Relaxed crystal structures

ThUOs2B6 (P-6m2), relaxed in PBE:
{"group": "P-6m2", "cell": {"a": 5.099, "c": 5.253}, "sites": [["U", "1c", "1/3", "2/3", 0], ["Th", "1f", "2/3", "1/3", 0.5], ["Os", "2g", 0, 0, 0.2495], ["B", "3j", 0.7835, 0.2165, 0], ["B", "3k", 0.2201, 0.7799, 0.5]]}

PaUW2B6 (P-6m2), relaxed in PBE:
{"group": "P-6m2", "cell": {"a": 5.167, "c": 5.184}, "sites": [["U", "1c", "1/3", "2/3", 0], ["Pa", "1f", "2/3", "1/3", 0.5], ["W", "2g", 0, 0, 0.2496], ["B", "3j", 0.7799, 0.2201, 0], ["B", "3k", 0.221, 0.779, 0.5]]}

PaUMo2B6 (P-6m2), relaxed in PBE:
{"group": "P-6m2", "cell": {"a": 5.169, "c": 5.16}, "sites": [["U", "1c", "1/3", "2/3", 0], ["Pa", "1f", "2/3", "1/3", 0.5], ["Mo", "2g", 0, 0, 0.2494], ["B", "3j", 0.7793, 0.2207, 0], ["B", "3k", 0.2215, 0.7785, 0.5]]}
